Relaxed structures: Fm-3m CaF2(110) on Ia-3 Y2O3(110)

4 cells of CaF2(110) on 1 of Y2O3(110), with [1-11] along [1-1-1]; the film is strained by −2.5% and −2.5% in the plane and +2.3% along its normal. The learned potential PET-MAD placed the film on the substrate, for up to three pairs of terminations. DFT then relaxed up to 6 Å on each side of the interface, with the rest of the substrate held and the rest of the film rigid, and the same atoms of each slab alone.

The interface (40 Ca, 80 F, 60 O and 40 Y atoms), relaxed in r2SCAN+rVV10:
220
Lattice="9.167 0 0 -3.0557 8.6428 0 0 0 50.4" pbc="T T F"
O 0.858 4.26 6.8
O 3.828 2.338 6.863
Y 4.315 0.217 6.989
O 6.652 5.924 7.019
O 2.449 6.985 7.061
Y 1.542 2.227 7.168
Y 4.61 6.529 7.195
Y -1.24 4.171 7.343
O 2.268 0.02 7.407
O -0.659 1.963 7.371
Y 1.724 5.346 8.509
O 5.252 7.834 8.744
O 5.252 0.819 8.809
O 4.039 5.229 8.787
Y -1.715 7.266 8.819
Y 4.409 2.998 8.899
O 6.603 3.384 9.041
O -0.465 5.402 9.043
Y 7.477 1.26 9.147
O 2.087 3.108 9.086
O 2.057 6.441 10.531
O -0.732 8.544 10.456
Y 4.379 6.633 10.576
O -0.462 2.312 10.723
Y 4.58 0.002 10.809
Y -1.515 4.332 10.795
O 6.586 6.342 10.857
Y 1.736 2.026 11.026
O 4.054 2.213 11.027
O 6.852 0.077 11.119
Y -1.329 7.422 12.416
O 6.584 3.242 12.495
O 4.05 5.587 12.504
O -0.473 5.26 12.577
Y 7.838 1.361 12.659
O 2.061 3.468 12.742
Y 1.726 5.683 12.659
O 0.862 0.806 12.823
O 0.861 7.841 12.815
Y 4.385 3.381 12.902
O 3.917 8.638 14.211
Y 7.441 4.462 14.287
O -2.329 6.713 14.292
O 3.783 1.839 14.449
Y 1.528 2.161 14.53
Y 4.583 6.482 14.53
O -0.727 2.482 14.612
O 5.25 4.326 14.85
O 2.329 6.251 14.768
Y 1.726 8.502 14.774
Y 7.838 0.94 16.158
O 2.194 3.515 16.238
O -0.862 5.123 16.246
O 0.994 0.853 16.319
Y 4.385 2.96 16.402
Y -1.726 7.282 16.402
O 0.473 7.704 16.484
O 5.638 1.08 16.565
Y 1.329 5.542 16.645
O 5.117 7.377 16.557
O 8.173 2.119 18.035
Y 1.329 2.301 18.03
O 5.385 4.231 17.954
O 2.583 6.624 18.191
Y 4.583 0 18.273
Y -1.528 4.321 18.273
O 3.529 2.018 18.354
Y 4.782 6.342 18.516
O -2.061 6.524 18.511
O 0.727 4.412 18.592
Y 4.79 3.1 19.905
O 1.007 1.241 19.964
O 0.467 7.565 19.989
O 5.642 0.927 20.074
Y 7.842 1.345 20.122
Y 1.722 5.687 20.161
O 5.104 7.782 20.226
O 6.981 3.515 20.291
O 3.903 5.124 20.308
Y -1.741 7.696 20.369
O 0.876 4.306 21.724
Y 4.386 0.134 21.795
O 3.833 2.397 21.79
O 6.808 6.17 21.926
Y 1.569 2.168 21.982
Y 4.529 6.46 22.056
O 2.285 6.796 22.136
O 8.47 1.868 22.226
Y -1.329 4.181 22.247
O 2.201 0.007 22.353
Y 1.669 5.165 23.711
O 3.948 5.153 23.74
O 5.203 0.795 23.799
Y -1.737 7.291 23.795
O 5.271 7.775 23.785
Y 4.423 3.025 23.903
O 6.664 3.273 23.861
Y 7.358 1.127 23.981
O 2.096 2.976 23.968
O -0.524 5.503 23.966
F 2.144 6.487 25.594
F -0.831 8.59 25.557
F -0.704 2.02 25.736
Ca 4.499 6.413 25.657
Ca 7.629 4.306 25.756
F 6.791 6.47 25.866
Ca 1.506 8.639 25.879
F 6.82 0.004 25.978
F 3.848 2.13 25.964
Ca 1.569 2.189 25.975
F 0.792 4.284 25.997
F 5.289 4.265 25.973
F 0.781 1.046 27.821
F 6.934 3.19 27.799
F -0.828 5.376 27.83
Ca 1.476 5.388 27.83
F 3.736 5.456 27.767
Ca -1.594 7.502 27.82
F 5.311 7.517 27.836
F 0.711 7.57 27.764
F 5.31 1.049 27.872
Ca 7.628 1.03 27.869
F 2.303 3.208 27.906
Ca 4.603 3.261 27.866
Ca 1.518 2.134 29.807
F 8.386 2.112 29.796
F 3.817 2.153 29.82
F 0.747 4.315 29.786
F 5.319 4.3 29.775
Ca 7.624 4.295 29.774
F 2.235 6.456 29.781
Ca 4.545 6.465 29.761
F 6.857 6.473 29.792
F -0.8 8.592 29.774
Ca 1.494 8.625 29.79
F 3.802 8.634 29.802
F 5.311 1.04 31.746
F 0.75 1.073 31.745
Ca 7.614 1.056 31.745
F 2.255 3.201 31.746
Ca 4.558 3.217 31.745
F 6.861 3.234 31.745
F -0.801 5.361 31.746
Ca 1.502 5.378 31.745
F 3.805 5.395 31.745
Ca -1.553 7.538 31.745
F 5.311 7.522 31.746
F 0.75 7.555 31.745
Ca 1.502 2.136 33.709
F 8.366 2.12 33.709
F 3.805 2.154 33.709
F 0.75 4.314 33.709
F 5.311 4.281 33.709
Ca 7.614 4.297 33.709
F 2.255 6.442 33.709
Ca 4.558 6.458 33.709
F 6.861 6.475 33.709
F -0.801 8.602 33.709
Ca 1.502 8.619 33.709
F 3.805 8.636 33.709
F 5.311 1.04 35.672
F 0.75 1.073 35.672
Ca 7.614 1.056 35.672
F 2.255 3.201 35.672
Ca 4.558 3.217 35.672
F 6.861 3.234 35.672
F -0.801 5.361 35.672
Ca 1.502 5.378 35.672
F 3.805 5.395 35.672
Ca -1.553 7.538 35.672
F 5.311 7.522 35.672
F 0.75 7.555 35.672
Ca 1.502 2.136 37.635
F 8.366 2.12 37.635
F 3.805 2.154 37.635
F 0.75 4.314 37.635
F 5.311 4.281 37.635
Ca 7.614 4.297 37.635
F 2.255 6.442 37.635
Ca 4.558 6.458 37.635
F 6.861 6.475 37.635
F -0.801 8.602 37.635
Ca 1.502 8.619 37.635
F 3.805 8.636 37.635
F 5.31 1.038 39.607
F 0.753 1.076 39.606
Ca 7.614 1.056 39.578
F 2.255 3.199 39.607
Ca 4.559 3.217 39.578
F 6.864 3.236 39.606
F -0.801 5.359 39.607
Ca 1.503 5.377 39.578
F 3.808 5.397 39.606
Ca -1.553 7.538 39.578
F 5.31 7.52 39.607
F 0.753 7.558 39.606
F 3.804 2.148 41.54
F 8.371 2.124 41.538
F 0.748 4.309 41.54
F 5.315 4.284 41.538
F 2.259 6.445 41.538
F 6.859 6.469 41.54
F -0.796 8.606 41.538
F 3.804 8.63 41.54
Ca 1.503 2.135 41.636
Ca 7.614 4.295 41.636
Ca 4.559 6.456 41.636
Ca 1.503 8.617 41.636
Ca 7.615 1.054 43.366
Ca 4.56 3.215 43.366
Ca 1.504 5.376 43.366
Ca -1.552 7.536 43.366
F 0.72 1.027 43.544
F 6.831 3.187 43.544
F 3.776 5.348 43.544
F 0.72 7.509 43.544
F 5.345 1.084 43.552
F 2.289 3.244 43.552
F -0.766 5.405 43.552
F 5.345 7.566 43.552

The strained slab of Fm-3m CaF2(110) alone (40 Ca and 80 F atoms), relaxed in r2SCAN+rVV10:
120
Lattice="9.167 0 0 -3.0557 8.6428 0 0 0 32" pbc="T T F"
F 3.774 2.107 7.167
F 8.395 2.16 7.166
F 0.718 4.267 7.167
F 5.339 4.32 7.165
F 6.83 6.428 7.167
F 2.284 6.481 7.166
F -0.772 8.641 7.165
F 3.774 8.588 7.167
Ca 1.501 2.133 7.331
Ca 7.612 4.294 7.331
Ca 4.557 6.455 7.331
Ca 1.501 8.615 7.331
Ca 7.612 1.053 9.07
Ca 4.556 3.213 9.07
Ca 1.501 5.374 9.07
Ca -1.555 7.535 9.071
F 5.313 1.041 9.162
F 0.745 1.064 9.162
F 2.257 3.202 9.162
F 6.856 3.225 9.162
F -0.799 5.363 9.162
F 3.801 5.386 9.162
F 0.745 7.547 9.162
F 5.312 7.524 9.162
Ca 1.5 2.134 11.12
F 8.363 2.116 11.09
F 3.804 2.15 11.09
F 0.749 4.311 11.091
F 5.308 4.277 11.091
Ca 7.612 4.294 11.12
F 2.252 6.438 11.09
Ca 4.556 6.455 11.121
F 6.86 6.472 11.091
F -0.804 8.598 11.091
Ca 1.5 8.616 11.12
F 3.804 8.633 11.091
F 5.308 1.037 13.056
F 0.747 1.07 13.056
Ca 7.611 1.053 13.056
F 2.252 3.197 13.056
Ca 4.555 3.214 13.056
F 6.859 3.231 13.056
F -0.803 5.358 13.056
Ca 1.5 5.374 13.056
F 3.803 5.391 13.056
Ca -1.556 7.535 13.056
F 5.308 7.519 13.056
F 0.747 7.552 13.056
Ca 1.5 2.133 15.019
F 8.364 2.117 15.019
F 3.803 2.15 15.019
F 0.747 4.311 15.019
F 5.308 4.278 15.019
Ca 7.611 4.294 15.019
F 2.252 6.439 15.019
Ca 4.555 6.455 15.019
F 6.859 6.472 15.019
F -0.803 8.599 15.019
Ca 1.5 8.615 15.019
F 3.803 8.632 15.019
F 5.308 1.037 16.982
F 0.747 1.07 16.982
Ca 7.611 1.053 16.982
F 2.252 3.197 16.982
Ca 4.555 3.214 16.982
F 6.859 3.231 16.982
F -0.803 5.358 16.982
Ca 1.5 5.374 16.982
F 3.803 5.391 16.982
Ca -1.556 7.535 16.982
F 5.308 7.519 16.982
F 0.747 7.552 16.982
Ca 1.5 2.133 18.945
F 8.364 2.117 18.946
F 3.803 2.15 18.945
F 0.747 4.311 18.945
F 5.308 4.278 18.946
Ca 7.611 4.294 18.945
F 2.252 6.439 18.946
Ca 4.555 6.455 18.945
F 6.859 6.472 18.945
F -0.803 8.599 18.946
Ca 1.5 8.615 18.945
F 3.803 8.632 18.945
F 5.308 1.035 20.918
F 0.75 1.073 20.916
Ca 7.612 1.053 20.888
F 2.252 3.196 20.918
Ca 4.556 3.213 20.888
F 6.862 3.233 20.916
F -0.804 5.356 20.918
Ca 1.5 5.374 20.888
F 3.806 5.394 20.916
Ca -1.556 7.535 20.888
F 5.308 7.517 20.918
F 0.75 7.554 20.916
F 8.368 2.12 22.848
F 5.312 4.281 22.848
F 2.257 6.442 22.848
F -0.799 8.602 22.848
Ca 1.5 2.131 22.946
F 3.801 2.144 22.85
F 0.745 4.305 22.85
Ca 7.612 4.292 22.946
Ca 4.556 6.453 22.946
F 6.857 6.466 22.85
Ca 1.5 8.613 22.946
F 3.801 8.627 22.85
Ca 7.613 1.051 24.676
Ca 4.557 3.212 24.676
Ca 1.501 5.372 24.676
Ca -1.554 7.533 24.676
F 0.717 1.023 24.854
F 5.342 1.081 24.863
F 2.287 3.241 24.863
F 6.829 3.184 24.854
F 3.773 5.345 24.854
F -0.769 5.402 24.863
F 0.717 7.505 24.854
F 5.342 7.562 24.863

The interface (40 Ca, 80 F, 60 O and 40 Y atoms), relaxed in r2SCAN+rVV10:
220
Lattice="9.167 0 0 -3.0557 8.6428 0 0 0 50.4" pbc="T T F"
O 5.155 0.825 6.868
Y 1.737 5.123 6.915
O 5.423 8.007 6.881
O 3.927 5.138 6.955
Y 4.38 2.929 7.116
O -0.431 5.522 7.078
Y -1.753 7.263 7.13
O 2.05 3.072 7.202
Y 7.308 1.183 7.289
O 6.492 3.27 7.264
Y 4.395 6.605 8.494
O -0.757 8.548 8.494
O 2.039 6.404 8.625
Y -1.496 4.283 8.745
O -0.489 2.272 8.779
Y 1.501 8.625 8.812
O 6.604 6.33 8.9
O 6.793 0.095 9.147
Y 1.686 2.013 9.097
O 4.019 2.173 9.14
O 4.067 5.609 10.537
Y -1.328 7.403 10.51
O 6.594 3.25 10.558
O -0.473 5.261 10.642
Y 7.82 1.367 10.721
Y 1.728 5.679 10.741
O 2.052 3.471 10.807
O 0.85 0.788 10.896
O 0.835 7.836 10.883
Y 4.398 3.394 10.962
Y 7.441 4.462 12.347
O 3.917 8.638 12.271
O -2.329 6.713 12.352
O 3.783 1.839 12.509
Y 1.528 2.161 12.59
Y 4.583 6.482 12.59
O -0.727 2.482 12.671
O 2.329 6.251 12.828
Y 1.726 8.502 12.833
O 5.25 4.326 12.909
Y 7.838 0.94 14.218
O 2.194 3.515 14.297
O -0.862 5.123 14.306
O 0.994 0.853 14.379
Y 4.385 2.96 14.461
Y -1.726 7.282 14.461
O 0.473 7.704 14.544
O 5.638 1.08 14.625
O 5.117 7.377 14.617
Y 1.329 5.542 14.705
O 5.385 4.231 16.013
O 8.173 2.119 16.095
Y 1.329 2.301 16.089
Y 4.583 0 16.333
Y -1.528 4.321 16.333
O 2.583 6.624 16.251
O 3.529 2.018 16.414
Y 4.782 6.342 16.576
O -2.061 6.524 16.57
O 0.727 4.412 16.652
O 0.994 1.265 18.048
Y 4.782 3.101 17.961
O 0.473 7.563 18.04
O 5.638 0.939 18.121
Y 7.838 1.361 18.204
Y 1.726 5.683 18.204
O 5.117 7.789 18.286
O 6.973 3.52 18.359
O 3.917 5.128 18.368
Y -1.726 7.703 18.447
Y 4.373 0.144 19.839
O 3.769 2.396 19.82
O 0.858 4.335 19.754
O 6.849 6.16 20.002
Y 1.52 2.172 20.051
Y 4.593 6.48 20.092
O 2.339 6.817 20.161
O 8.44 1.931 20.297
Y -1.313 4.182 20.294
O 2.185 0.01 20.416
Y 1.753 5.311 21.738
O 5.194 0.806 21.805
O 5.27 7.817 21.809
Y 4.367 2.98 21.919
O 4.043 5.198 21.891
O 6.585 3.375 22.019
Y -1.724 7.265 21.99
O 2.024 3.08 22.067
O -0.456 5.378 22.123
Y 7.419 1.195 22.178
Y 4.406 6.668 23.646
O -0.798 8.55 23.589
Y -1.513 4.292 23.712
O 2.063 6.431 23.662
O -0.502 2.278 23.751
O 6.556 6.172 23.832
Y 4.598 0.043 23.883
Y 1.702 1.98 23.928
O 6.784 0.073 23.974
O 3.957 2.248 23.954
F 6.755 3.372 25.648
F -0.567 5.248 25.6
F 3.946 5.379 25.603
Ca -1.592 7.431 25.558
Ca 7.678 1.129 25.722
F 2.114 3.334 25.729
Ca 1.649 5.576 25.778
F 5.306 7.584 25.825
F 0.882 1.014 25.872
Ca 4.51 3.191 25.899
F 0.716 7.651 25.86
F 5.332 1.075 25.967
F 8.379 2.212 27.699
Ca -1.495 4.353 27.728
F -2.191 6.492 27.651
F 2.369 6.502 27.717
Ca 4.66 6.541 27.741
Ca 4.583 0.027 27.821
F 6.917 0.047 27.814
Ca 1.494 2.17 27.799
F 3.768 2.238 27.796
F 5.354 4.344 27.77
F 0.802 4.4 27.771
F 2.308 0.032 27.853
F 0.754 1.137 29.729
F 5.334 1.115 29.732
Ca 7.642 1.108 29.712
F 2.287 3.256 29.737
Ca 4.596 3.29 29.733
F 6.908 3.288 29.699
F -0.769 5.412 29.704
Ca 1.55 5.423 29.717
F 3.848 5.459 29.712
Ca -1.497 7.59 29.701
F 0.817 7.578 29.74
F 5.387 7.557 29.701
F 2.297 0.015 31.674
Ca 4.6 0.031 31.673
F 6.903 0.048 31.673
F -0.759 2.176 31.674
Ca 1.544 2.192 31.673
F 3.847 2.209 31.673
F 5.353 4.336 31.674
Ca -1.512 4.352 31.673
F 0.792 4.37 31.673
F -2.264 6.53 31.673
F 2.297 6.497 31.674
Ca 4.6 6.513 31.673
F 0.792 1.129 33.637
F 5.353 1.095 33.637
Ca 7.655 1.111 33.637
F 2.297 3.256 33.637
Ca 4.6 3.272 33.637
F 6.903 3.289 33.637
F -0.759 5.417 33.637
Ca 1.544 5.433 33.637
F 3.847 5.45 33.637
Ca -1.512 7.593 33.637
F 0.792 7.611 33.637
F 5.353 7.577 33.637
F 2.297 0.015 35.6
Ca 4.6 0.031 35.6
F 6.903 0.048 35.6
F -0.759 2.176 35.6
Ca 1.544 2.192 35.6
F 3.847 2.209 35.6
F 5.353 4.336 35.6
Ca -1.512 4.352 35.6
F 0.792 4.37 35.6
F -2.264 6.53 35.6
F 2.297 6.497 35.6
Ca 4.6 6.513 35.6
F 0.792 1.129 37.563
F 5.353 1.095 37.564
Ca 7.655 1.111 37.563
F 2.297 3.256 37.564
Ca 4.6 3.272 37.563
F 6.903 3.289 37.563
F -0.759 5.417 37.564
Ca 1.544 5.433 37.563
F 3.847 5.45 37.563
Ca -1.512 7.593 37.563
F 0.792 7.611 37.563
F 5.353 7.577 37.564
F 2.297 0.013 39.535
Ca 4.6 0.031 39.506
F 6.906 0.051 39.534
F -0.759 2.174 39.535
Ca 1.545 2.191 39.506
F 3.85 2.211 39.534
F 5.352 4.334 39.535
Ca -1.511 4.352 39.506
F 0.795 4.372 39.534
F -2.261 6.533 39.534
F 2.296 6.495 39.535
Ca 4.6 6.513 39.506
F 0.79 1.123 41.468
F 5.357 1.098 41.466
F 2.301 3.259 41.466
F 6.901 3.283 41.468
F -0.755 5.42 41.466
F 3.845 5.444 41.468
F 0.79 7.605 41.468
F 5.357 7.58 41.466
Ca 7.656 1.109 41.564
Ca 4.601 3.27 41.564
Ca 1.545 5.431 41.564
Ca -1.511 7.591 41.564
Ca 4.601 0.029 43.294
Ca 1.546 2.19 43.294
Ca -1.51 4.351 43.294
Ca 4.602 6.511 43.294
F 6.873 0.001 43.472
F 2.331 0.059 43.48
F -0.725 2.219 43.48
F 3.818 2.162 43.472
F 0.762 4.323 43.472
F 5.387 4.38 43.48
F 2.331 6.541 43.48
F 6.873 6.484 43.472
